Relaxed surfaces of TaN2Sc2Sn2 (P-6m2)

Miller indices refer to the conventional cell with roughly a = 3.1 Å, c = 12.6 Å. A slab's termination, or an adsorbate's site, needn't be the most stable one. Unless it was free, the lattice is the bulk crystal's, which may come from another functional.

A (0001) slab (2 N, 2 Sc, 2 Sn and 1 Ta atoms), relaxed in r2SCAN with the first 3 atoms held:
7
Lattice="3.1704 0 0 -1.5852 2.7457 0 0 0 24.7795" pbc="T T F"
N 0 1.83 11.078
Ta 0 0 12.39
N 0 1.83 13.701
Sn 0 0 7.287
Sc 1.585 0.915 9.846
Sc 1.585 0.915 14.934
Sn 0 0 17.492
